Relaxed structures from a DFT study of the etch step (*N)2(*NH)Si(NH2) + H2O(g) → (*N)(*NH)Si(NH2)(OH) + *NH (H2O breaking the Si-N back bond (to *N)) on β-Si3N4(0001) with 6.0 NH2 and 6.0 NH per nm²

They can include metastable forms and reference structures, such as a clean host or a free molecule. Learned potentials proposed many of the starting structures, and made any amorphous part.

A slab (H47N69OSi45), relaxed in r2SCAN+rVV10 with the first 60 atoms held:
162
Lattice="13.1581 0 0 -6.5791 11.3953 0 0 0 25" pbc="T T F"
H 10.907 0.976 6
H 6.859 1.361 6
H 1.971 1.461 6
H 4.328 4.775 6
H 0.28 5.159 6
H 8.55 5.26 6
H -2.251 8.573 6
H 6.859 8.958 6
H 1.971 9.058 6
H 4.546 1.866 6.36
H -0.657 2.727 6.36
H 9.268 3.005 6.359
H -2.033 5.664 6.36
H 5.922 6.525 6.36
H 2.69 6.803 6.359
H 4.546 9.463 6.36
H -0.657 10.323 6.36
H -3.89 10.602 6.359
N 8.772 0 7.197
Si 10.487 0.212 7.197
Si 7.731 1.378 7.197
Si 1.52 2.207 7.197
N -0.203 2.392 7.197
N 4.609 2.426 7.197
N 8.752 2.779 7.197
N 2.193 3.798 7.197
Si 3.908 4.011 7.197
Si 1.152 5.177 7.197
Si 8.099 6.006 7.197
N -1.97 6.225 7.197
N 6.376 6.19 7.197
N 2.173 6.577 7.197
N -4.386 7.597 7.197
Si -2.672 7.809 7.197
Si 7.731 8.975 7.197
Si 1.52 9.804 7.197
N -0.203 9.989 7.197
N 4.609 10.023 7.197
N -4.406 10.375 7.197
N 4.386 0 8.649
N 10.985 1.02 8.649
N 1.97 1.372 8.649
N 6.782 1.406 8.649
Si 5.059 1.591 8.649
Si -1.152 2.42 8.649
Si 9.251 3.586 8.649
N -2.193 3.798 8.649
N 4.406 4.818 8.649
N 0.203 5.205 8.649
N 8.549 5.171 8.649
Si -1.52 5.39 8.649
Si 5.427 6.218 8.649
Si 2.672 7.384 8.649
N 4.386 7.597 8.649
N -2.173 8.617 8.649
N 1.97 8.969 8.649
N 6.782 9.003 8.649
Si 5.059 9.188 8.649
Si -1.152 10.017 8.649
Si -3.908 11.183 8.649
N 8.776 0.012 10.14
Si 10.501 0.213 10.116
Si 7.734 1.398 10.105
Si 1.505 2.213 10.084
N -0.215 2.4 10.108
N 4.628 2.42 10.093
N 8.76 2.795 10.097
Si 3.913 4 10.113
Si 1.157 5.194 10.114
Si 8.078 5.993 10.106
N -1.962 6.211 10.092
N 6.35 6.166 10.104
N 2.183 6.592 10.091
N 8.767 7.583 10.132
Si -2.67 7.793 10.098
Si 7.738 8.971 10.098
Si 1.515 9.814 10.099
N -0.211 9.985 10.091
N 4.621 10.018 10.095
N -4.384 10.354 10.079
N 2.191 3.8 10.158
N 2.011 1.319 11.433
Si 2.691 7.416 11.535
N 1.968 8.982 11.548
Si -3.879 11.158 11.521
N 11.011 1.008 11.581
N 6.787 1.439 11.564
Si 5.065 1.586 11.556
Si -1.121 2.411 11.592
Si 9.257 3.6 11.557
N -2.184 3.792 11.639
N 4.369 4.792 11.593
N 0.215 5.246 11.575
N 8.532 5.171 11.562
Si -1.51 5.381 11.552
Si 5.403 6.188 11.569
N 4.405 7.602 11.632
N -2.173 8.6 11.552
N 6.805 9.031 11.558
Si 5.086 9.19 11.553
Si -1.144 9.991 11.556
N -2.169 11.377 11.652
H 2.425 1.947 12.111
N 4.439 2.427 12.915
N 8.758 2.725 12.941
N -2.053 6.245 12.919
N 6.422 6.217 12.94
N 2.232 6.54 12.912
N -0.143 9.997 12.939
N 4.572 10.048 12.939
Si 10.483 0.221 13.04
Si 7.723 1.365 13.019
Si 8.116 6.014 13.019
Si -2.691 7.821 13.011
Si 7.719 8.975 13.026
Si 1.554 9.804 13.017
N -4.39 10.344 12.956
N -0.265 2.458 13.087
Si 3.815 4.018 13.067
Si 1.12 5.26 13.055
N 8.771 0.004 13.178
N -4.394 7.611 13.181
N 2.101 3.864 13.384
H 4.018 1.783 13.583
H 9.499 2.7 13.638
H -2.435 5.615 13.622
H 2.984 6.497 13.596
H 6.073 6.878 13.632
H 4.177 9.412 13.63
H -3.597 10.213 13.59
H -0.483 10.683 13.612
H -1.021 2.7 13.728
H 1.898 0.436 13.873
Si 1.141 2.582 14.069
O 2.103 1.286 14.328
N 6.692 1.303 14.402
N 4.369 4.894 14.447
N 8.673 5.188 14.432
H -0.546 6.197 14.408
N -2.238 8.72 14.414
N 6.724 8.911 14.435
N 2.12 8.976 14.424
N 10.862 1.06 14.507
H 5.992 2.024 14.503
H 5.359 5.066 14.544
N 0.131 5.447 14.463
H -1.263 8.945 14.546
H 8.343 4.244 14.576
H 1.811 8.024 14.563
H 6.075 9.672 14.575
H 11.807 1.164 14.852
H 10.24 0.82 15.266
H 7.144 1.099 15.282
H 3.942 4.62 15.32
H 0.699 5.539 15.297
H 8.616 5.73 15.283
H -2.682 8.435 15.275
H 7.239 8.718 15.283
H 2.063 9.512 15.279
N 0.511 2.796 15.658
H -0.007 3.618 15.916
H 1.009 2.376 16.425

A slab (H47N69OSi45), relaxed in r2SCAN+rVV10 with the first 60 atoms held:
162
Lattice="13.1581 0 0 -6.5791 11.3953 0 0 0 25" pbc="T T F"
H 10.907 0.976 6
H 6.859 1.361 6
H 1.971 1.461 6
H 4.328 4.775 6
H 0.28 5.159 6
H 8.55 5.26 6
H -2.251 8.573 6
H 6.859 8.958 6
H 1.971 9.058 6
H 4.546 1.866 6.36
H -0.657 2.727 6.36
H 9.269 3.005 6.359
H -2.033 5.664 6.36
H 5.922 6.525 6.36
H 2.689 6.803 6.359
H 4.546 9.463 6.36
H -0.657 10.323 6.36
H -3.89 10.602 6.359
N 8.772 0 7.197
Si 10.487 0.212 7.197
Si 7.731 1.379 7.197
Si 1.52 2.207 7.197
N -0.203 2.392 7.197
N 4.609 2.426 7.197
N 8.752 2.779 7.197
N 2.193 3.798 7.197
Si 3.908 4.011 7.197
Si 1.152 5.177 7.197
Si 8.099 6.006 7.197
N -1.97 6.225 7.197
N 6.376 6.191 7.197
N 2.173 6.577 7.197
N -4.386 7.597 7.197
Si -2.672 7.809 7.197
Si 7.731 8.975 7.197
Si 1.52 9.804 7.197
N -0.203 9.989 7.197
N 4.609 10.023 7.197
N -4.406 10.375 7.197
N 4.386 0 8.649
N 10.985 1.02 8.649
N 1.97 1.372 8.649
N 6.783 1.406 8.649
Si 5.059 1.591 8.649
Si -1.152 2.42 8.649
Si 9.251 3.586 8.649
N -2.193 3.799 8.649
N 4.406 4.818 8.649
N 0.203 5.205 8.649
N 8.549 5.171 8.649
Si -1.52 5.389 8.649
Si 5.427 6.218 8.649
Si 2.672 7.384 8.649
N 4.386 7.597 8.649
N -2.173 8.617 8.649
N 1.97 8.969 8.649
N 6.782 9.003 8.649
Si 5.059 9.188 8.649
Si -1.152 10.017 8.649
Si -3.908 11.183 8.649
N 8.772 0.003 10.129
Si 10.493 0.202 10.102
Si 7.737 1.392 10.103
Si 1.505 2.207 10.101
N -0.22 2.39 10.095
N 4.62 2.414 10.097
N 8.759 2.793 10.095
N 2.193 3.796 10.118
Si 3.912 3.998 10.097
Si 1.157 5.183 10.101
Si 8.086 6.006 10.102
N -1.962 6.211 10.095
N 6.361 6.192 10.094
N 2.18 6.588 10.098
N -4.385 7.596 10.13
Si -2.665 7.797 10.102
Si 7.74 8.987 10.101
Si 1.507 9.809 10.1
N -0.218 9.989 10.095
N 4.617 10.011 10.095
N -4.396 10.388 10.095
N 4.404 4.808 11.547
N 10.991 1.002 11.557
N 1.953 1.378 11.553
N 6.796 1.418 11.56
Si 5.076 1.591 11.562
Si -1.16 2.409 11.559
Si 9.247 3.602 11.557
N 0.214 5.203 11.551
N 8.532 5.174 11.556
Si -1.501 5.385 11.557
Si 5.416 6.207 11.555
Si 2.668 7.405 11.55
N -2.17 8.601 11.556
N 1.964 8.984 11.555
N 6.797 9.014 11.555
Si 5.079 9.185 11.554
Si -1.167 10.007 11.555
Si -3.914 11.202 11.558
N 4.386 0.004 11.654
N -2.193 3.798 11.651
N 4.387 7.599 11.653
N -0.158 2.409 12.941
N 4.577 2.463 12.95
N 8.753 2.724 12.94
N 6.424 6.218 12.935
N -2.004 6.255 12.94
N 2.138 6.539 12.924
N -0.159 10.012 12.937
N 4.568 10.051 12.938
N -4.412 10.325 12.938
Si 10.482 0.23 13.021
Si 7.725 1.361 13.023
Si 1.539 2.208 13.022
Si 3.884 4.023 13.005
Si 1.133 5.158 13.024
Si 8.119 6.006 13.019
Si -2.679 7.824 13.021
Si 7.726 8.959 13.017
Si 1.533 9.812 13.013
N 2.188 3.804 13.13
N -4.384 7.595 13.183
N 2.2 11.394 13.185
H 4.131 1.835 13.621
H 9.512 2.681 13.62
H -0.495 3.08 13.631
H -2.402 5.623 13.633
H 6.091 6.89 13.626
H 4.206 9.412 13.641
H -3.666 10.3 13.632
H -0.495 10.692 13.619
H 2.57 6.886 13.768
N 10.919 1.126 14.431
N 6.727 1.276 14.429
N 2.122 1.415 14.431
N 8.676 5.175 14.428
N -2.248 8.728 14.43
N 6.724 8.888 14.431
N 4.4 4.75 14.508
N 0.192 5.08 14.458
N 2.04 8.97 14.455
H 1.806 0.477 14.622
H 11.895 1.341 14.575
H 6.031 1.993 14.569
H 8.375 4.221 14.562
H 5.413 4.792 14.562
H 4.081 5.704 14.638
H -1.273 8.95 14.568
H 6.102 9.671 14.579
H -0.485 5.8 14.658
H 1.454 8.194 14.736
H 2.144 9.6 15.24
H 10.468 0.834 15.286
H 7.212 1.052 15.286
H 2.144 2 15.26
H 0.692 4.757 15.278
H 8.621 5.708 15.284
H -2.683 8.411 15.284
H 7.24 8.676 15.274
H 3.224 4.063 15.775
O 2.474 3.808 16.368
H 2.835 3.85 17.256

A slab (H47N69OSi45), relaxed in r2SCAN+rVV10 with the first 60 atoms held:
162
Lattice="13.1581 0 0 -6.5791 11.3953 0 0 0 25" pbc="T T F"
H 10.907 0.976 6
H 6.859 1.361 6
H 1.971 1.461 6
H 4.328 4.775 6
H 0.28 5.159 6
H 8.55 5.26 6
H -2.251 8.573 6
H 6.859 8.958 6
H 1.971 9.058 6
H 4.546 1.866 6.36
H -0.657 2.727 6.36
H 9.269 3.005 6.359
H -2.033 5.664 6.36
H 5.922 6.525 6.36
H 2.689 6.803 6.359
H 4.546 9.463 6.36
H -0.657 10.323 6.36
H -3.89 10.602 6.359
N 8.772 0 7.197
Si 10.487 0.212 7.197
Si 7.731 1.379 7.197
Si 1.52 2.207 7.197
N -0.203 2.392 7.197
N 4.609 2.426 7.197
N 8.752 2.779 7.197
N 2.193 3.798 7.197
Si 3.908 4.011 7.197
Si 1.152 5.177 7.197
Si 8.099 6.006 7.197
N -1.97 6.225 7.197
N 6.376 6.191 7.197
N 2.173 6.577 7.197
N -4.386 7.597 7.197
Si -2.672 7.809 7.197
Si 7.731 8.975 7.197
Si 1.52 9.804 7.197
N -0.203 9.989 7.197
N 4.609 10.023 7.197
N -4.406 10.375 7.197
N 4.386 0 8.649
N 10.985 1.02 8.649
N 1.97 1.372 8.649
N 6.783 1.406 8.649
Si 5.059 1.591 8.649
Si -1.152 2.42 8.649
Si 9.251 3.586 8.649
N -2.193 3.799 8.649
N 4.406 4.818 8.649
N 0.203 5.205 8.649
N 8.549 5.171 8.649
Si -1.52 5.389 8.649
Si 5.427 6.218 8.649
Si 2.672 7.384 8.649
N 4.386 7.597 8.649
N -2.173 8.617 8.649
N 1.97 8.969 8.649
N 6.782 9.003 8.649
Si 5.059 9.188 8.649
Si -1.152 10.017 8.649
Si -3.908 11.183 8.649
N 8.773 -0.001 10.125
Si 10.493 0.2 10.102
Si 7.742 1.388 10.098
Si 1.506 2.209 10.099
N -0.22 2.388 10.097
N 4.615 2.415 10.095
N 8.759 2.792 10.094
N 2.191 3.798 10.125
Si 3.909 4.003 10.101
Si 1.157 5.189 10.107
Si 8.084 6.007 10.102
N -1.96 6.209 10.097
N 6.359 6.191 10.096
N 2.18 6.591 10.093
N -4.386 7.597 10.13
Si -2.664 7.794 10.101
Si 7.739 8.987 10.102
Si 1.507 9.805 10.101
N -0.219 9.988 10.094
N 4.619 10.011 10.095
N -4.397 10.39 10.096
N 6.797 1.406 11.55
Si 5.08 1.586 11.546
N 10.98 1.003 11.558
N 1.958 1.379 11.554
Si -1.167 2.403 11.557
Si 9.246 3.603 11.555
N 4.401 4.806 11.554
N 0.221 5.214 11.564
N 8.53 5.176 11.556
Si -1.495 5.382 11.561
Si 5.412 6.206 11.558
Si 2.667 7.4 11.553
N -2.171 8.6 11.555
N 1.955 8.976 11.553
N 6.796 9.021 11.557
Si 5.075 9.187 11.558
Si -1.163 10.003 11.554
Si -3.91 11.2 11.555
N 4.389 0 11.653
N -2.193 3.796 11.654
N 4.387 7.6 11.65
N -0.159 2.388 12.937
N 4.593 2.478 12.92
N 8.743 2.729 12.936
N -2.02 6.249 12.939
N 6.418 6.211 12.941
N 2.164 6.53 12.927
N -0.158 10.009 12.936
N 4.568 10.056 12.941
N -4.393 10.318 12.943
Si 10.477 0.231 13.03
Si 7.727 1.359 13.009
Si 1.537 2.221 13.012
Si 3.895 4.036 13.025
Si 8.114 6.007 13.019
Si -2.683 7.819 13.015
Si 7.722 8.959 13.02
Si 1.538 9.799 13.019
Si 1.141 5.167 13.05
N 2.196 3.797 13.17
N 8.77 7.597 13.182
N 2.187 11.39 13.178
H 9.505 2.674 13.613
H -2.445 5.618 13.618
H 2.883 6.544 13.646
H 6.075 6.883 13.627
H 4.165 9.421 13.63
H -3.614 10.225 13.596
H -0.52 10.655 13.634
H 4.525 1.872 13.725
H -0.558 2.95 13.682
H 1.766 0.381 14.417
N 10.857 1.129 14.446
N 6.735 1.327 14.442
N 4.329 4.89 14.449
N 8.683 5.18 14.426
N -2.244 8.727 14.425
N 6.724 8.897 14.429
N 2.088 8.97 14.431
N 1.894 1.386 14.503
N 0.257 5.204 14.505
H 8.389 4.224 14.562
H 5.284 5.141 14.646
H -0.551 5.8 14.585
H 1.739 8.037 14.602
H -1.256 8.885 14.565
H 6.067 9.652 14.566
H 11.792 1.369 14.741
H 6.283 2.199 14.683
H 2.806 1.561 14.903
H 10.281 0.918 15.248
H 7.239 0.975 15.246
H 0.241 4.426 15.153
H 3.758 4.765 15.27
H 8.631 5.713 15.282
H -2.675 8.381 15.273
H 7.225 8.689 15.282
H 2.085 9.525 15.275
H 0.732 2.08 15.633
O -0.001 2.553 16.116
H 0.162 2.405 17.05

A slab (H47N69OSi45), relaxed in r2SCAN+rVV10 with the first 60 atoms held:
162
Lattice="13.1581 0 0 -6.5791 11.3953 0 0 0 25" pbc="T T F"
H 10.907 0.976 6
H 6.859 1.361 6
H 1.971 1.461 6
H 4.328 4.775 6
H 0.28 5.159 6
H 8.55 5.26 6
H -2.251 8.573 6
H 6.859 8.958 6
H 1.971 9.058 6
H 4.546 1.866 6.36
H -0.657 2.727 6.36
H 9.269 3.005 6.359
H -2.033 5.664 6.36
H 5.922 6.525 6.36
H 2.689 6.803 6.359
H 4.546 9.463 6.36
H -0.657 10.323 6.36
H -3.89 10.602 6.359
N 8.772 0 7.197
Si 10.487 0.212 7.197
Si 7.731 1.379 7.197
Si 1.52 2.207 7.197
N -0.203 2.392 7.197
N 4.609 2.426 7.197
N 8.752 2.779 7.197
N 2.193 3.798 7.197
Si 3.908 4.011 7.197
Si 1.152 5.177 7.197
Si 8.099 6.006 7.197
N -1.97 6.225 7.197
N 6.376 6.191 7.197
N 2.173 6.577 7.197
N -4.386 7.597 7.197
Si -2.672 7.809 7.197
Si 7.731 8.975 7.197
Si 1.52 9.804 7.197
N -0.203 9.989 7.197
N 4.609 10.023 7.197
N -4.406 10.375 7.197
N 4.386 0 8.649
N 10.985 1.02 8.649
N 1.97 1.372 8.649
N 6.783 1.406 8.649
Si 5.059 1.591 8.649
Si -1.152 2.42 8.649
Si 9.251 3.586 8.649
N -2.193 3.799 8.649
N 4.406 4.818 8.649
N 0.203 5.205 8.649
N 8.549 5.171 8.649
Si -1.52 5.389 8.649
Si 5.427 6.218 8.649
Si 2.672 7.384 8.649
N 4.386 7.597 8.649
N -2.173 8.617 8.649
N 1.97 8.969 8.649
N 6.782 9.003 8.649
Si 5.059 9.188 8.649
Si -1.152 10.017 8.649
Si -3.908 11.183 8.649
N 8.772 0.003 10.129
Si 10.493 0.202 10.102
Si 7.737 1.392 10.102
Si 1.506 2.207 10.102
N -0.22 2.39 10.095
N 4.62 2.414 10.097
N 8.759 2.793 10.095
N 2.193 3.796 10.117
Si 3.912 3.998 10.097
Si 1.157 5.183 10.101
Si 8.086 6.006 10.102
N -1.962 6.211 10.095
N 6.361 6.191 10.094
N 2.18 6.588 10.098
N -4.385 7.596 10.131
Si -2.665 7.797 10.102
Si 7.74 8.987 10.101
Si 1.507 9.809 10.1
N -0.219 9.989 10.095
N 4.618 10.011 10.095
N -4.396 10.389 10.095
N 4.405 4.807 11.547
Si 2.668 7.405 11.55
N 10.99 1.002 11.557
N 1.953 1.378 11.554
N 6.796 1.418 11.559
Si 5.076 1.591 11.562
Si -1.161 2.409 11.559
Si 9.247 3.601 11.557
N 0.214 5.204 11.551
N 8.532 5.174 11.556
Si -1.501 5.385 11.556
Si 5.416 6.206 11.555
N -2.17 8.601 11.556
N 1.964 8.984 11.555
N 6.797 9.014 11.555
Si 5.079 9.185 11.554
Si -1.167 10.007 11.555
Si -3.914 11.202 11.559
N 4.386 0.004 11.654
N -2.193 3.798 11.651
N 4.387 7.599 11.653
N -0.158 2.41 12.941
N 8.753 2.724 12.94
N 6.424 6.219 12.935
N -2.004 6.254 12.94
N 2.139 6.538 12.923
N -0.159 10.011 12.937
N 4.568 10.051 12.938
N -4.411 10.325 12.939
Si 10.482 0.23 13.021
Si 7.725 1.361 13.023
Si 1.539 2.208 13.023
N 4.578 2.463 12.95
Si 3.884 4.023 13.005
Si 1.133 5.159 13.024
Si 8.12 6.006 13.019
Si -2.678 7.823 13.021
Si 7.727 8.959 13.018
Si 1.534 9.812 13.012
N 2.188 3.805 13.131
N -4.383 7.595 13.184
N 2.2 11.394 13.186
H 4.133 1.835 13.622
H 9.511 2.682 13.621
H -0.496 3.079 13.632
H -2.4 5.622 13.633
H 6.091 6.889 13.626
H 4.205 9.413 13.64
H -3.667 10.3 13.634
H -0.495 10.69 13.62
H 2.578 6.878 13.766
N 10.918 1.125 14.431
N 6.727 1.276 14.43
N 2.121 1.415 14.432
N 8.676 5.174 14.428
N -2.245 8.725 14.431
N 6.724 8.888 14.431
N 4.4 4.75 14.509
N 0.191 5.083 14.458
N 2.042 8.97 14.454
H 1.803 0.477 14.624
H 11.894 1.338 14.579
H 6.033 1.994 14.572
H 8.375 4.22 14.562
H 5.414 4.783 14.566
H 4.09 5.707 14.636
H -1.271 8.946 14.569
H 6.101 9.67 14.579
H -0.484 5.804 14.656
H 1.461 8.188 14.731
H 2.139 9.599 15.241
H 10.465 0.835 15.285
H 7.213 1.049 15.286
H 2.143 2.001 15.261
H 0.692 4.762 15.279
H 8.623 5.707 15.284
H -2.68 8.406 15.285
H 7.24 8.676 15.275
H 3.223 4.067 15.774
O 2.473 3.81 16.367
H 2.833 3.857 17.256

A slab (H47N69OSi45), relaxed in r2SCAN+rVV10 with the first 60 atoms held:
162
Lattice="13.1581 0 0 -6.5791 11.3953 0 0 0 25" pbc="T T F"
H 10.907 0.976 6
H 6.859 1.361 6
H 1.971 1.461 6
H 4.328 4.775 6
H 0.28 5.159 6
H 8.55 5.26 6
H -2.251 8.573 6
H 6.859 8.958 6
H 1.971 9.058 6
H 4.546 1.866 6.36
H -0.657 2.727 6.36
H 9.269 3.005 6.359
H -2.033 5.664 6.36
H 5.922 6.525 6.36
H 2.689 6.803 6.359
H 4.546 9.463 6.36
H -0.657 10.323 6.36
H -3.89 10.602 6.359
N 8.772 0 7.197
Si 10.487 0.212 7.197
Si 7.731 1.379 7.197
Si 1.52 2.207 7.197
N -0.203 2.392 7.197
N 4.609 2.426 7.197
N 8.752 2.779 7.197
N 2.193 3.798 7.197
Si 3.908 4.011 7.197
Si 1.152 5.177 7.197
Si 8.099 6.006 7.197
N -1.97 6.225 7.197
N 6.376 6.191 7.197
N 2.173 6.577 7.197
N -4.386 7.597 7.197
Si -2.672 7.809 7.197
Si 7.731 8.975 7.197
Si 1.52 9.804 7.197
N -0.203 9.989 7.197
N 4.609 10.023 7.197
N -4.406 10.375 7.197
N 4.386 0 8.649
N 10.985 1.02 8.649
N 1.97 1.372 8.649
N 6.783 1.406 8.649
Si 5.059 1.591 8.649
Si -1.152 2.42 8.649
Si 9.251 3.586 8.649
N -2.193 3.799 8.649
N 4.406 4.818 8.649
N 0.203 5.205 8.649
N 8.549 5.171 8.649
Si -1.52 5.389 8.649
Si 5.427 6.218 8.649
Si 2.672 7.384 8.649
N 4.386 7.597 8.649
N -2.173 8.617 8.649
N 1.97 8.969 8.649
N 6.782 9.003 8.649
Si 5.059 9.188 8.649
Si -1.152 10.017 8.649
Si -3.908 11.183 8.649
N 8.771 0 10.131
Si 10.492 0.202 10.102
Si 7.738 1.391 10.102
Si 1.506 2.208 10.103
N -0.219 2.393 10.095
N 4.619 2.413 10.095
N 8.758 2.793 10.095
N 2.195 3.799 10.128
Si 3.915 3.999 10.103
Si 1.159 5.188 10.102
Si 8.085 6.005 10.102
N -1.963 6.21 10.094
N 6.36 6.192 10.093
N 2.184 6.589 10.096
N 8.771 7.596 10.132
Si -2.666 7.796 10.101
Si 7.739 8.987 10.101
Si 1.506 9.804 10.102
N -0.218 9.986 10.094
N 4.617 10.011 10.093
N -4.398 10.387 10.094
N 10.99 1.003 11.556
N 1.949 1.374 11.555
N 6.794 1.418 11.556
Si 5.074 1.578 11.553
Si -1.164 2.409 11.558
Si 9.245 3.601 11.559
N -2.195 3.799 11.648
N 4.421 4.801 11.563
N 0.217 5.22 11.555
N 8.52 5.172 11.56
Si -1.502 5.386 11.557
Si 5.417 6.214 11.552
Si 2.668 7.4 11.556
N 4.386 7.601 11.647
N -2.17 8.597 11.556
N 1.953 8.972 11.556
N 6.796 9.021 11.556
Si 5.076 9.189 11.554
Si -1.164 10 11.554
Si -3.914 11.199 11.555
N -2.194 11.389 11.642
N -0.162 2.415 12.941
N 4.546 2.426 12.937
N 8.753 2.721 12.939
N -2.024 6.25 12.934
N 6.415 6.255 12.944
N 2.18 6.514 12.936
N -0.158 10.012 12.936
N 4.563 10.05 12.938
N -4.407 10.332 12.943
Si 10.478 0.228 13.02
Si 7.724 1.357 13.018
Si 1.532 2.205 13.021
Si 3.892 4.004 13.009
Si 1.139 5.154 13.025
Si 8.114 6.013 13.021
Si -2.683 7.824 13.02
Si 7.727 8.97 13.018
Si 1.535 9.804 13.017
N 2.193 3.793 13.154
N -4.389 7.602 13.184
N 2.195 11.391 13.182
H 4.09 1.791 13.594
H 9.511 2.674 13.619
H -0.49 3.101 13.623
H -2.424 5.617 13.625
H 6.125 7.007 13.573
H 4.15 9.416 13.62
H -3.654 10.294 13.629
H -0.498 10.688 13.62
H 2.874 6.559 13.675
H 5.292 5.315 14.305
N 10.912 1.129 14.428
N 6.719 1.278 14.421
N 2.106 1.411 14.443
N 0.147 5.077 14.426
N 8.664 5.173 14.425
N -2.243 8.725 14.428
N 6.718 8.891 14.422
N 2.087 8.972 14.433
H 6.017 1.995 14.529
H 8.358 4.218 14.544
N 4.427 4.802 14.476
H 1.786 0.472 14.629
H 11.886 1.353 14.567
H -0.525 5.818 14.56
H 1.711 8.049 14.602
H -1.262 8.926 14.563
H 6.056 9.642 14.557
H 4.66 4.084 15.157
H 10.474 0.818 15.284
H 7.205 1.093 15.287
H 2.07 1.993 15.271
H 0.664 4.873 15.276
H 8.589 5.697 15.286
H -2.673 8.399 15.282
H 7.212 8.675 15.277
H 2.045 9.536 15.271
H 3.001 4.861 15.768
O 2.37 4.535 16.444
H 2.589 5.02 17.243
